Relaxed structures from a DFT study of these cases:
- a 2-atom Mn cluster on monolayer h-BN
- a single Mn adatom on monolayer h-BN
- a 3-atom Mn cluster on monolayer h-BN
- a 4-atom Mn cluster on monolayer h-BN
- a 5-atom Mn cluster on monolayer h-BN
- a 6-atom Mn cluster on monolayer h-BN

They can include metastable forms and reference structures, such as a clean host or a free molecule. Learned potentials proposed many of the starting structures, and made any amorphous part.

A slab (B25Mn3N25, net moment 5 μB), relaxed in PBEsol:
53
Lattice="12.5185 0 0 6.2592 10.8413 0 0 0 18.5311" pbc="T T F"
B 5.006 0.001 2.011
B 7.51 -0.001 1.985
N 1.253 0.713 2.043
N 3.756 0.723 2.037
N 6.259 0.723 1.996
N 8.763 0.722 1.98
N 11.266 0.719 1.988
B 3.758 2.169 2.043
B 6.258 2.167 1.996
B 8.756 2.166 1.99
B 11.248 2.157 2.044
N 5.009 2.891 2.006
N 7.51 2.891 1.983
N 10.009 2.892 2.008
B 2.511 4.335 2.029
B 5.009 4.336 1.993
B 7.51 4.336 1.982
B 10.01 4.34 2.01
N 3.758 5.06 1.991
N 6.261 5.059 1.975
N 8.763 5.06 1.983
N 11.264 5.063 2.024
N 13.774 5.062 2.017
B 3.756 6.505 1.974
B 6.26 6.504 1.968
B 8.762 6.507 1.981
B 11.265 6.511 2.001
B 13.772 6.509 1.993
N 5.008 7.227 1.962
N 7.511 7.227 1.969
N 10.015 7.229 1.987
N 12.518 7.229 1.992
N 15.023 7.228 1.975
B 5.009 8.672 1.959
B 7.512 8.672 1.973
B 10.015 8.675 1.99
B 12.518 8.676 1.988
B 15.023 8.673 1.97
N 6.26 9.394 1.964
N 8.764 9.393 1.988
N 11.267 9.397 1.995
N 13.771 9.396 1.979
N 16.274 9.394 1.961
B 6.264 10.837 1.994
B 8.764 10.838 2.023
B 16.272 10.837 1.973
N 2.512 2.896 2.081
N 12.509 2.896 2.144
B 12.52 4.358 2.063
B 1.27 2.155 2.206
Mn 12.537 2.857 4.268
Mn 1.536 1.845 5.649
Mn 12.084 2.954 6.589

A slab (B25Mn3N25, net moment 5 μB), relaxed in rev-vdW-DF2:
53
Lattice="12.5465 0 0 6.2732 10.8656 0 0 0 18.5725" pbc="T T F"
B 5.019 0 2.002
B 7.527 -0.001 1.994
N 1.255 0.721 2.032
N 3.764 0.724 2.01
N 6.273 0.724 1.996
N 8.782 0.724 1.996
N 11.291 0.721 2.023
B 3.767 2.172 2.006
B 6.273 2.172 1.996
B 8.778 2.171 1.998
N 2.512 2.898 2.015
N 5.019 2.897 1.995
N 7.527 2.897 1.994
N 10.034 2.897 2.005
B 2.513 4.347 2.002
B 5.019 4.346 1.997
B 7.527 4.346 2.001
B 10.034 4.348 2.008
N 3.764 5.07 1.99
N 6.274 5.07 1.999
N 8.783 5.07 2.004
N 11.29 5.074 1.999
N 13.803 5.073 1.997
B 3.764 6.519 1.989
B 6.274 6.519 2.001
B 8.783 6.52 2.003
B 11.291 6.525 1.993
B 13.802 6.524 1.983
N 5.019 7.243 1.994
N 7.528 7.243 2.003
N 10.037 7.245 1.996
N 12.547 7.245 1.984
N 15.056 7.244 1.979
B 5.019 8.691 1.998
B 7.529 8.691 2.006
B 10.037 8.694 2
B 12.546 8.694 1.99
B 15.055 8.692 1.986
N 6.274 9.416 2.006
N 8.783 9.416 2.004
N 11.292 9.417 1.996
N 13.801 9.417 1.987
N 16.31 9.416 1.991
B 6.275 10.861 2.023
B 8.785 10.863 2.015
B 16.307 10.862 2.002
B 1.273 2.163 2.106
B 11.274 2.162 2.067
B 12.546 4.369 2.057
N 12.542 2.9 2.172
Mn 12.547 3.021 4.369
Mn 14.01 2.695 6.202
Mn 12.044 4.168 6.394

A slab (B25Mn4N25, net moment 20 μB), relaxed in r2SCAN+rVV10:
54
Lattice="12.4975 0 0 6.2488 10.8232 0 0 0 18.5" pbc="T T F"
B 2.501 0 2.006
B 5 0 2.017
B 7.499 0.001 2.017
B 9.997 0 1.999
N 1.249 0.722 1.988
N 3.749 0.722 2.006
N 6.249 0.721 2.018
N 8.748 0.722 2.007
N 11.247 0.72 1.979
B 1.252 2.165 1.971
B 3.751 2.164 1.993
B 6.249 2.164 2.016
B 8.747 2.164 2.006
B 11.247 2.161 1.979
N 2.5 2.886 1.963
N 4.999 2.886 2.005
N 7.498 2.886 2.012
N 9.999 2.887 1.988
N 12.497 2.886 1.964
B 2.504 4.327 1.979
B 5.001 4.328 2.007
B 7.499 4.329 2.013
B 9.995 4.332 1.983
B 12.494 4.329 1.973
N 13.748 5.049 1.982
N 3.75 5.051 1.993
N 6.249 5.051 2.015
N 8.748 5.052 2.001
N 11.246 5.051 1.966
B 3.753 6.493 1.999
B 6.25 6.493 2.018
B 8.748 6.495 2.012
B 11.245 6.494 1.993
B 13.744 6.494 1.994
N 5 7.216 2.012
N 7.498 7.216 2.019
N 9.998 7.217 2.008
N 12.497 7.215 1.998
N 14.997 7.215 1.999
B 5 8.66 2.01
B 7.499 8.659 2.017
B 9.998 8.66 2.017
B 12.497 8.659 2.011
B 14.998 8.662 2.003
N 6.249 9.38 2.008
N 8.748 9.381 2.015
N 11.248 9.38 2.017
N 13.748 9.379 2.011
N 16.247 9.38 2.001
B 6.247 10.822 1.993
Mn 13.56 4.697 5.149
Mn 13.479 1.91 5.208
Mn 11.156 3.293 5.16
Mn 14.894 7.333 5.197

A slab (B25Mn4N25, net moment 20 μB), relaxed in r2SCAN+rVV10:
54
Lattice="12.4975 0 0 6.2488 10.8232 0 0 0 18.5" pbc="T T F"
B 0 -0.001 2.005
B 2.5 -0.001 2.016
B 4.999 0.001 2.013
B 7.498 0.001 2.001
N 1.25 0.722 2.006
N 3.749 0.721 2.017
N 6.249 0.722 2.01
N 8.748 0.721 1.998
N 11.247 0.721 1.983
B 1.253 2.163 2.002
B 3.751 2.164 2.013
B 6.249 2.165 2.015
B 8.746 2.164 1.997
B 11.244 2.162 1.987
N 2.5 2.885 1.996
N 4.999 2.886 2.016
N 7.498 2.886 2.009
N 9.997 2.885 1.979
N 12.497 2.887 2.007
B 2.502 4.329 1.983
B 5 4.328 2.015
B 7.498 4.329 2.011
B 9.995 4.329 1.976
B 12.499 4.334 1.987
N 3.75 5.051 1.999
N 6.249 5.051 2.018
N 8.748 5.051 1.997
N 11.245 5.05 1.953
N 13.751 5.051 1.954
B 3.751 6.493 2.004
B 6.249 6.494 2.019
B 8.747 6.494 2.005
B 11.244 6.493 1.982
B 13.751 6.492 1.978
N 4.999 7.215 2.014
N 7.499 7.215 2.017
N 9.998 7.216 1.995
N 12.498 7.215 1.997
N 14.997 7.215 1.991
B 4.999 8.659 2.011
B 7.498 8.659 2.018
B 9.997 8.66 2.008
B 12.498 8.664 1.997
B 14.998 8.659 1.995
N 6.249 9.38 2.014
N 8.749 9.38 2.016
N 11.248 9.38 2.002
N 13.748 9.381 1.987
N 16.247 9.379 1.998
B 16.246 10.822 1.994
Mn 12.273 2.68 5.084
Mn 12.649 7.456 5.078
Mn 11.122 5.169 5.362
Mn 13.774 4.962 5.495

A slab (B25Mn4N25, net moment 20 μB), relaxed in r2SCAN+rVV10:
54
Lattice="12.4975 0 0 6.2488 10.8232 0 0 0 18.5" pbc="T T F"
B 7.5 4.329 1.937
B 9.998 4.331 1.937
N 8.748 5.051 1.887
B 8.747 6.493 1.938
B 0.001 0 2.022
B 2.499 0 2.023
B 4.999 0 2.023
B 7.498 0 2.017
B 9.998 0 2.018
N 1.25 0.722 2.025
N 3.749 0.722 2.025
N 6.249 0.722 2.016
N 8.748 0.722 2.006
N 11.248 0.722 2.017
B 1.25 2.164 2.023
B 3.749 2.165 2.023
B 6.248 2.164 1.998
B 8.747 2.164 1.977
B 11.249 2.164 2
N 2.499 2.886 2.025
N 4.999 2.886 2.009
N 7.498 2.886 1.962
N 9.998 2.887 1.969
N 12.497 2.886 2.009
B 2.499 4.329 2.023
B 4.998 4.329 2.001
B 12.498 4.329 1.999
N 3.749 5.051 2.018
N 6.25 5.051 1.97
N 11.248 5.051 1.963
N 13.747 5.051 2.017
B 3.749 6.494 2.019
B 6.248 6.495 1.978
B 11.249 6.494 1.979
B 13.748 6.494 2.018
N 4.999 7.215 2.007
N 7.498 7.215 1.962
N 9.998 7.215 1.971
N 12.497 7.215 2.008
N 14.997 7.215 2.025
B 4.999 8.659 2.017
B 7.498 8.659 1.998
B 9.998 8.66 2.001
B 12.497 8.659 2.019
B 14.997 8.659 2.026
N 6.249 9.38 2.015
N 8.748 9.38 2.009
N 11.248 9.38 2.018
N 13.747 9.38 2.025
N 16.247 9.38 2.024
Mn 9.3 3.562 5.416
Mn 7.145 5.252 5.418
Mn 9.686 6.273 5.418
Mn 8.711 5.027 7.659

A slab (B25Mn4N25, net moment 20 μB), relaxed in r2SCAN+rVV10:
54
Lattice="12.4975 0 0 6.2488 10.8232 0 0 0 18.5" pbc="T T F"
B 5.001 4.329 1.936
B 7.498 4.331 1.936
N 6.249 5.051 1.884
B 6.247 6.492 1.936
B 0 0 2.025
B 2.499 0 2.023
B 4.999 0 2.018
B 7.499 0 2.019
B 9.998 0 2.024
N 1.25 0.722 2.026
N 3.749 0.722 2.016
N 6.249 0.722 2.008
N 8.748 0.722 2.018
N 11.248 0.722 2.027
B 1.25 2.164 2.024
B 3.749 2.164 1.998
B 6.248 2.164 1.978
B 8.749 2.164 2
B 11.248 2.164 2.024
N 2.5 2.886 2.01
N 4.999 2.886 1.961
N 7.498 2.887 1.969
N 9.998 2.886 2.009
N 12.498 2.886 2.026
B 2.499 4.329 2.001
B 9.998 4.329 1.997
B 12.497 4.329 2.023
N 3.75 5.051 1.97
N 8.748 5.051 1.96
N 11.248 5.051 2.015
N 13.748 5.051 2.018
B 3.749 6.495 1.979
B 8.75 6.494 1.977
B 11.248 6.494 2.017
B 13.747 6.494 2.019
N 4.999 7.215 1.964
N 7.498 7.215 1.97
N 9.998 7.215 2.006
N 12.498 7.215 2.025
N 14.997 7.215 2.009
B 4.999 8.659 2
B 7.498 8.66 2.001
B 9.998 8.659 2.018
B 12.498 8.659 2.026
B 14.997 8.659 2.019
N 6.249 9.38 2.01
N 8.748 9.38 2.018
N 11.248 9.38 2.025
N 13.748 9.38 2.026
N 16.247 9.38 2.017
Mn 7.261 3.668 5.419
Mn 4.804 4.879 5.426
Mn 7.08 6.401 5.409
Mn 6.392 4.992 7.66

A slab (B25Mn4N25, net moment 16 μB), relaxed in PBEsol:
54
Lattice="12.5185 0 0 6.2592 10.8413 0 0 0 18.5311" pbc="T T F"
B 5.006 0.004 1.924
B 7.512 0.006 1.9
N 1.252 0.717 1.927
N 3.754 0.724 1.92
N 6.259 0.725 1.905
N 8.765 0.724 1.895
N 11.267 0.716 1.914
B 6.259 2.169 1.917
B 8.761 2.166 1.945
N 5.006 2.891 1.94
N 7.511 2.89 1.932
N 6.259 5.06 1.923
B 6.261 6.505 1.905
N 5.009 7.228 1.894
N 7.509 7.228 1.91
B 5.008 8.672 1.872
B 7.511 8.672 1.889
B 15.026 8.678 1.93
N 6.259 9.393 1.864
N 8.761 9.396 1.898
N 13.777 9.405 1.926
N 16.276 9.396 1.868
B 6.26 10.835 1.899
B 8.765 10.837 1.906
B 16.273 10.839 1.883
B 3.757 2.166 1.962
B 11.26 2.151 2.046
N 10.013 2.882 2.034
B 5.012 4.336 1.952
B 7.508 4.337 1.954
N 3.763 5.061 2.012
N 8.753 5.06 2.026
B 3.762 6.509 1.975
B 8.761 6.512 2.012
N 15.034 7.235 2.02
B 10.009 8.672 1.984
B 12.521 8.691 1.997
N 11.262 9.404 1.968
B 1.257 2.152 2.059
N 2.505 2.885 2.052
B 2.525 4.33 2.128
B 9.994 4.327 2.12
N 9.999 7.239 2.099
N 12.525 7.258 2.138
N 12.518 2.855 2.225
B 13.789 6.529 2.241
N 11.237 5.052 2.276
N 13.799 5.061 2.302
B 11.25 6.523 2.374
B 12.512 4.321 2.53
Mn 11.307 5.181 4.307
Mn 12.428 7.333 4.344
Mn 13.674 5.152 4.356
Mn 12.506 2.968 4.541

A slab (B25Mn4N25, net moment 8 μB), relaxed in rev-vdW-DF2:
54
Lattice="12.5465 0 0 6.2732 10.8656 0 0 0 18.5725" pbc="T T F"
B 0 -0.001 2.017
B 2.51 0 2.021
B 5.018 0.002 2.028
B 7.528 0.002 2.028
B 10.037 0 2.02
N 1.255 0.724 2.012
N 3.764 0.724 2.023
N 6.273 0.724 2.031
N 8.782 0.724 2.022
N 11.291 0.724 2.011
B 1.256 2.172 1.995
B 3.764 2.173 2.013
B 6.273 2.174 2.026
B 8.782 2.173 2.011
B 11.29 2.172 1.993
N 2.51 2.897 1.99
N 5.019 2.897 2.019
N 7.528 2.898 2.018
N 10.037 2.897 1.986
N 12.546 2.896 1.986
B 2.512 4.345 1.984
B 5.019 4.346 2.013
B 7.527 4.346 2.012
B 10.034 4.345 1.983
B 12.546 4.346 2.001
N 3.765 5.071 1.996
N 6.273 5.071 2.016
N 8.782 5.071 1.996
N 11.289 5.071 1.97
N 13.804 5.071 1.969
B 3.766 6.519 2.001
B 6.273 6.519 2.018
B 8.781 6.519 2.001
B 11.287 6.519 1.989
B 13.806 6.518 1.988
N 5.019 7.244 2.015
N 7.528 7.244 2.015
N 10.036 7.244 1.988
N 12.547 7.244 2.009
N 15.057 7.244 1.988
B 5.019 8.692 2.022
B 7.528 8.692 2.022
B 10.036 8.692 2.012
B 12.546 8.697 2.012
B 15.057 8.692 2.012
N 6.273 9.417 2.024
N 8.783 9.417 2.021
N 11.292 9.417 2.022
N 13.801 9.417 2.024
N 16.31 9.417 2.02
Mn 12.607 7.144 5.119
Mn 12.471 3.001 5.243
Mn 13.852 5.069 5.222
Mn 11.23 5.155 5.209

A slab (B25Mn4N25, net moment 20 μB), relaxed in PBEsol:
54
Lattice="12.5185 0 0 6.2592 10.8413 0 0 0 18.5311" pbc="T T F"
N 8.763 5.059 1.92
B 0.001 0 2.017
B 2.504 0 2.018
B 5.007 0 2.018
B 7.51 -0.001 2.015
B 10.015 0.001 2.015
N 1.252 0.723 2.019
N 3.756 0.724 2.019
N 6.259 0.722 2.013
N 8.762 0.722 2.008
N 11.267 0.723 2.015
B 1.252 2.168 2.018
B 3.756 2.169 2.018
B 6.259 2.167 2.002
B 8.762 2.167 1.991
B 11.267 2.167 2.004
N 2.504 2.891 2.02
N 5.008 2.892 2.009
N 7.511 2.89 1.978
N 10.014 2.892 1.984
N 12.518 2.89 2.009
B 2.503 4.337 2.018
B 5.006 4.337 2.005
B 7.513 4.336 1.964
B 10.015 4.338 1.964
B 12.519 4.335 2.003
N 3.755 5.06 2.016
N 6.26 5.059 1.984
N 11.268 5.059 1.979
N 13.77 5.059 2.014
B 3.755 6.505 2.016
B 6.259 6.506 1.991
B 8.762 6.504 1.964
B 11.268 6.505 1.991
B 13.771 6.505 2.015
N 5.008 7.228 2.009
N 7.511 7.227 1.978
N 10.015 7.228 1.985
N 12.519 7.227 2.009
N 15.022 7.228 2.02
B 5.008 8.674 2.015
B 7.511 8.673 2.002
B 10.014 8.675 2.005
B 12.519 8.673 2.016
B 15.023 8.673 2.021
N 6.259 9.396 2.013
N 8.762 9.396 2.009
N 11.267 9.395 2.015
N 13.771 9.395 2.02
N 16.275 9.397 2.02
Mn 9.261 3.596 5.404
Mn 7.189 5.262 5.409
Mn 9.668 6.224 5.405
Mn 8.71 5.026 7.58

A slab (B25Mn4N25, net moment 20 μB), relaxed in rev-vdW-DF2:
54
Lattice="12.5465 0 0 6.2732 10.8656 0 0 0 18.5725" pbc="T T F"
B 7.529 4.345 1.948
B 10.038 4.348 1.948
N 8.783 5.071 1.907
B 8.782 6.519 1.948
B 0.001 0 2.03
B 2.51 0 2.032
B 5.018 0 2.031
B 7.527 -0.001 2.025
B 10.037 0.001 2.025
N 1.255 0.725 2.034
N 3.764 0.725 2.035
N 6.273 0.724 2.024
N 8.782 0.724 2.013
N 11.292 0.724 2.024
B 1.255 2.173 2.032
B 3.764 2.174 2.032
B 6.273 2.172 2.005
B 8.782 2.172 1.984
B 11.292 2.172 2.006
N 2.509 2.898 2.035
N 5.019 2.898 2.016
N 7.527 2.897 1.97
N 10.037 2.898 1.975
N 12.546 2.896 2.016
B 2.509 4.346 2.031
B 5.017 4.346 2.006
B 12.547 4.345 2.006
N 3.764 5.071 2.025
N 6.274 5.07 1.975
N 11.293 5.071 1.972
N 13.8 5.071 2.025
B 3.764 6.52 2.025
B 6.273 6.52 1.984
B 11.292 6.519 1.985
B 13.801 6.519 2.025
N 5.019 7.243 2.014
N 7.528 7.243 1.971
N 10.037 7.244 1.976
N 12.546 7.243 2.014
N 15.056 7.244 2.033
B 5.019 8.692 2.025
B 7.527 8.693 2.005
B 10.037 8.694 2.007
B 12.547 8.692 2.026
B 15.057 8.693 2.034
N 6.273 9.417 2.024
N 8.782 9.417 2.016
N 11.292 9.416 2.025
N 13.801 9.416 2.033
N 16.311 9.418 2.033
Mn 9.295 3.581 5.44
Mn 7.181 5.28 5.444
Mn 9.709 6.261 5.441
Mn 8.732 5.04 7.656

A slab (B25Mn5N25, net moment 25 μB), relaxed in r2SCAN+rVV10:
55
Lattice="12.4975 0 0 6.2488 10.8232 0 0 0 18.5" pbc="T T F"
B 7.498 0.002 1.927
N 6.247 0.721 1.917
N 8.749 0.72 1.917
B 0.001 -0.001 2.013
B 2.499 -0.001 2.013
B 4.996 -0.001 1.966
B 10.001 0 1.967
N 1.25 0.721 2.018
N 3.749 0.723 1.99
N 11.249 0.722 1.99
B 1.25 2.164 2.02
B 3.748 2.165 1.998
B 6.244 2.162 1.953
B 8.753 2.161 1.953
B 11.249 2.165 1.997
N 2.499 2.886 2.017
N 5 2.886 1.979
N 7.499 2.886 1.978
N 9.997 2.886 1.979
N 12.497 2.885 2.016
B 2.499 4.329 2.024
B 4.997 4.329 2.007
B 7.498 4.334 1.999
B 10 4.33 2.006
B 12.497 4.328 2.023
N 3.749 5.051 2.021
N 6.248 5.05 2.012
N 8.748 5.05 2.011
N 11.248 5.051 2.02
N 13.747 5.05 2.027
B 3.748 6.494 2.023
B 6.248 6.495 2.024
B 8.749 6.495 2.023
B 11.249 6.494 2.022
B 13.748 6.493 2.022
N 4.998 7.215 2.023
N 7.498 7.214 2.025
N 9.999 7.215 2.021
N 12.499 7.216 2.016
N 14.996 7.217 2.017
B 5 8.659 2.015
B 7.499 8.658 2.025
B 9.997 8.658 2.014
B 12.496 8.658 1.993
B 14.999 8.659 1.994
N 6.249 9.379 2.019
N 8.748 9.38 2.018
N 11.248 9.38 1.989
N 13.747 9.382 1.973
N 16.247 9.381 1.99
Mn 7.494 2.516 4.971
Mn 13.715 10.61 5.244
Mn 5.166 1.25 5.851
Mn 9.795 1.203 5.852
Mn 7.482 1.381 7.452

A slab (B25Mn5N25, net moment 25 μB), relaxed in r2SCAN+rVV10:
55
Lattice="12.4975 0 0 6.2488 10.8232 0 0 0 18.5" pbc="T T F"
B 7.498 8.663 1.928
N 6.248 9.381 1.915
N 8.749 9.38 1.919
B 2.503 0 1.957
B 5.001 0 2.003
B 7.499 -0.001 2.022
B 9.997 0 1.999
B 12.494 0.001 1.953
N 1.25 0.72 1.975
N 3.75 0.721 1.989
N 6.249 0.722 2.02
N 8.748 0.722 2.017
N 11.247 0.722 1.984
B 1.25 2.166 2.004
B 3.75 2.164 2.012
B 6.248 2.165 2.024
B 8.748 2.165 2.022
B 11.247 2.165 2.009
N 2.499 2.885 2.016
N 4.999 2.887 2.023
N 7.498 2.886 2.025
N 9.998 2.887 2.02
N 12.498 2.885 2.015
B 2.498 4.329 2.025
B 4.998 4.329 2.021
B 7.498 4.328 2.017
B 10 4.329 2.02
B 12.498 4.329 2.024
N 3.749 5.05 2.021
N 6.249 5.052 2.011
N 8.748 5.051 2.011
N 11.248 5.052 2.02
N 13.747 5.051 2.026
B 3.748 6.493 2.01
B 6.245 6.492 1.987
B 8.752 6.492 1.988
B 11.249 6.494 2.011
B 13.748 6.494 2.025
N 4.999 7.216 1.981
N 7.499 7.217 1.974
N 9.998 7.216 1.984
N 12.498 7.215 2.018
N 14.998 7.215 2.017
B 10 8.659 1.967
B 12.498 8.658 2.015
B 14.997 8.658 2.013
B 17.495 8.659 1.963
N 11.248 9.38 1.994
N 13.748 9.38 2.02
N 16.247 9.38 1.989
Mn 7.507 7.687 5.05
Mn 7.419 10.425 5.184
Mn 17.644 8.948 5.856
Mn 9.774 9.094 5.875
Mn 7.456 8.942 7.471

A slab (B25Mn5N25, net moment 25 μB), relaxed in r2SCAN+rVV10:
55
Lattice="12.4975 0 0 6.2488 10.8232 0 0 0 18.5" pbc="T T F"
B 4.999 0.003 1.926
N 3.749 0.722 1.913
N 6.249 0.721 1.916
B -0.001 0 2.013
B 2.498 -0.001 1.963
B 7.5 0 1.966
B 9.998 0 2.014
N 1.25 0.721 1.99
N 8.748 0.722 1.992
N 11.248 0.722 2.019
B 3.745 2.164 1.951
B 6.253 2.163 1.954
B 8.75 2.165 2
B 11.248 2.164 2.022
B 13.745 2.164 1.998
N 2.499 2.886 1.982
N 4.999 2.885 1.974
N 7.499 2.886 1.984
N 9.998 2.886 2.019
N 12.497 2.887 2.017
B 2.499 4.329 2.008
B 4.999 4.332 2.002
B 7.499 4.329 2.009
B 9.998 4.329 2.024
B 12.497 4.329 2.024
N 6.249 5.05 2.014
N 3.749 5.05 2.014
N 8.748 5.051 2.021
N 11.248 5.051 2.027
N 13.748 5.051 2.021
B 3.75 6.494 2.024
B 6.248 6.494 2.024
B 8.748 6.494 2.022
B 11.248 6.494 2.02
B 13.748 6.494 2.022
N 4.999 7.215 2.026
N 7.498 7.215 2.021
N 9.998 7.216 2.014
N 12.498 7.216 2.015
N 14.997 7.216 2.022
B 4.999 8.659 2.024
B 7.497 8.658 2.012
B 9.995 8.657 1.99
B 12.501 8.657 1.992
B 14.999 8.659 2.013
N 6.249 9.38 2.017
N 8.748 9.38 1.985
N 11.248 9.381 1.973
N 13.748 9.38 1.988
N 16.247 9.38 2.018
Mn 4.97 2.127 5.107
Mn 11.262 10.207 5.148
Mn 2.666 0.73 5.842
Mn 7.291 0.804 5.909
Mn 4.953 0.788 7.484

A slab (B25Mn5N25, net moment 5 μB), relaxed in r2SCAN+rVV10:
55
Lattice="12.4975 0 0 6.2488 10.8232 0 0 0 18.5" pbc="T T F"
B 12.496 0 1.939
N 1.249 0.721 1.928
N 11.249 0.722 1.947
B 11.248 2.164 1.943
B 13.745 2.164 1.926
N 2.498 2.886 1.928
N 12.498 2.886 1.921
B 2.499 4.329 1.925
B 12.497 4.328 1.929
N 13.747 5.049 1.927
N 3.749 5.051 1.922
N 11.248 5.051 1.937
B 3.753 6.492 1.94
N 5 7.215 1.949
N 6.249 9.38 1.947
B 9.997 0.008 2.031
N 3.746 0.723 1.996
B 3.745 2.168 1.97
B 8.757 2.159 2.045
N 4.994 2.891 1.979
N 10 2.887 1.96
B 4.999 4.335 1.951
B 7.5 4.332 1.995
B 9.998 4.328 1.953
N 6.249 5.052 1.963
N 8.749 5.052 1.966
B 6.25 6.495 1.953
B 8.748 6.495 1.961
B 11.245 6.491 1.966
B 13.748 6.489 1.965
N 7.499 7.216 1.953
N 9.999 7.216 1.969
N 12.497 7.212 1.997
N 14.999 7.209 1.961
B 5.001 8.659 1.972
B 7.498 8.659 1.952
B 9.997 8.658 1.991
N 8.749 9.38 1.962
N 16.248 9.379 2.027
B 8.743 10.822 1.96
B 4.983 -0.001 2.105
N 8.76 0.728 2.115
B 6.243 2.185 2.085
N 7.5 2.888 2.061
B 12.49 8.645 2.111
B 15.012 8.643 2.071
N 11.249 9.381 2.057
N 6.227 0.74 2.266
N 13.754 9.352 2.266
B 7.52 0.009 2.454
Mn 13.993 9.457 4.447
Mn 6.465 0.852 4.451
Mn 8.354 0.559 6.217
Mn 12.289 10.054 6.443
Mn 14.628 8.873 6.871

A slab (B25Mn5N25, net moment 5 μB), relaxed in r2SCAN+rVV10:
55
Lattice="12.4975 0 0 6.2488 10.8232 0 0 0 18.5" pbc="T T F"
N 8.748 0.722 1.922
B 8.749 2.165 1.924
N 7.499 2.887 1.927
N 9.997 2.887 1.927
B 7.499 4.331 1.925
B 9.997 4.331 1.928
N 6.249 5.051 1.928
N 8.748 5.051 1.92
N 11.248 5.051 1.936
B 6.25 6.495 1.939
B 8.748 6.494 1.942
N 4.999 7.215 1.948
N 7.498 7.214 1.946
B 16.243 10.821 1.941
N 6.256 0.723 1.977
N 11.241 0.723 1.962
B 6.254 2.167 1.969
B 11.243 2.167 1.965
N 5.002 2.888 1.996
N 12.495 2.888 1.997
B 2.499 4.331 1.992
B 5 4.334 1.96
B 12.496 4.333 1.966
N 3.749 5.05 1.963
N 13.748 5.05 1.969
B 3.749 6.494 1.954
B 11.247 6.495 1.952
B 13.748 6.494 1.962
N 9.998 7.214 1.957
N 12.498 7.215 1.966
N 14.997 7.215 1.956
B 4.999 8.657 1.972
B 7.506 8.655 2.029
B 9.989 8.654 2.044
B 12.499 8.656 1.995
B 14.998 8.657 1.955
N 6.248 9.379 2.026
N 13.748 9.379 1.964
N 16.247 9.379 1.951
B 13.752 10.821 1.95
B 3.757 2.178 2.105
B 13.739 2.178 2.112
N 2.5 2.885 2.058
N 8.748 9.366 2.114
N 11.249 9.379 2.061
B 11.269 10.819 2.085
B 18.724 10.818 2.073
N 1.222 0.73 2.268
N 3.776 0.73 2.267
B 8.746 10.799 2.455
Mn 1.199 0.475 4.444
Mn 3.758 0.464 4.449
Mn 8.812 9.766 6.189
Mn 2.549 1.603 6.452
Mn 0.367 0.139 6.85

A slab (B25Mn5N25, net moment 25 μB), relaxed in r2SCAN+rVV10:
55
Lattice="12.4975 0 0 6.2488 10.8232 0 0 0 18.5" pbc="T T F"
B 0 0.002 2.011
B 2.501 0 2.015
B 5 -0.001 2.022
B 7.498 0 2.022
B 9.998 0.001 2.016
N 1.251 0.721 2.018
N 3.75 0.721 2.019
N 6.249 0.723 2.02
N 8.748 0.722 2.018
N 11.247 0.721 2.018
B 1.249 2.163 2.02
B 3.749 2.163 2.011
B 6.249 2.164 2.005
B 8.749 2.163 2.008
B 11.249 2.163 2.018
N 2.5 2.885 2.009
N 4.999 2.886 1.995
N 7.499 2.886 1.993
N 9.999 2.885 2.004
N 12.498 2.886 2.02
B 4.999 4.327 1.978
B 7.499 4.327 1.974
B 10.001 4.327 1.992
B 12.497 4.328 2.015
B 14.993 4.327 1.998
N 3.747 5.049 1.982
N 6.249 5.05 1.962
N 8.75 5.05 1.972
N 11.248 5.051 2.004
N 13.746 5.051 2.007
B 6.249 6.496 1.976
B 8.749 6.496 1.973
B 11.248 6.495 2.002
B 13.747 6.495 2.005
B 16.246 6.496 1.98
N 4.998 7.217 1.962
N 7.5 7.218 1.955
N 9.998 7.215 1.987
N 12.497 7.215 2.011
N 14.997 7.215 1.991
B 7.498 8.661 1.978
B 9.998 8.659 2.004
B 12.498 8.659 2.019
B 14.997 8.66 2.007
B 17.497 8.661 1.981
N 6.249 9.382 1.986
N 8.748 9.38 1.999
N 11.248 9.379 2.018
N 13.748 9.38 2.02
N 16.247 9.38 2.001
Mn 6.231 4.998 5.154
Mn 9.094 4.948 5.284
Mn 3.338 5.09 5.263
Mn 4.916 7.323 5.322
Mn 7.617 7.251 5.347

A slab (B25Mn5N25, net moment 25 μB), relaxed in r2SCAN+rVV10:
55
Lattice="12.4975 0 0 6.2488 10.8232 0 0 0 18.5" pbc="T T F"
N 6.248 5.05 1.933
N 7.499 7.217 1.925
B 0 0 2.007
B 2.5 0 2.016
B 4.999 0 2.028
B 7.499 0 2.026
B 9.998 0.001 2.015
N 1.25 0.721 2.015
N 3.75 0.722 2.026
N 6.249 0.721 2.027
N 8.749 0.722 2.021
N 11.248 0.721 2.014
B 1.249 2.163 2.018
B 3.749 2.163 2.02
B 6.25 2.163 2.015
B 8.749 2.164 2.011
B 11.248 2.163 2.014
N 2.499 2.885 2.011
N 5 2.886 2.009
N 7.499 2.886 2.001
N 9.999 2.886 2.001
N 12.498 2.885 2.015
B 5.004 4.326 1.989
B 7.495 4.327 1.974
B 10.001 4.327 1.994
B 12.497 4.327 2.007
B 14.992 4.326 2.014
N 3.749 5.051 2.031
N 8.748 5.051 1.987
N 11.248 5.05 1.994
N 13.747 5.051 2.003
B 6.251 6.494 1.951
B 8.747 6.498 1.968
B 11.248 6.495 1.998
B 13.746 6.495 2.003
B 16.246 6.5 1.996
N 4.999 7.216 1.957
N 9.998 7.216 1.986
N 12.497 7.215 2.007
N 14.996 7.216 1.991
B 7.499 8.659 1.966
B 9.998 8.66 2.003
B 12.497 8.659 2.019
B 14.997 8.661 2.006
B 17.497 8.662 1.976
N 6.249 9.381 1.979
N 8.748 9.38 1.995
N 11.248 9.38 2.021
N 13.747 9.38 2.02
N 16.247 9.38 1.998
Mn 3.416 5.012 4.988
Mn 9.087 5.019 5.058
Mn 4.918 7.297 5.292
Mn 6.311 4.98 5.579
Mn 7.624 7.261 5.603
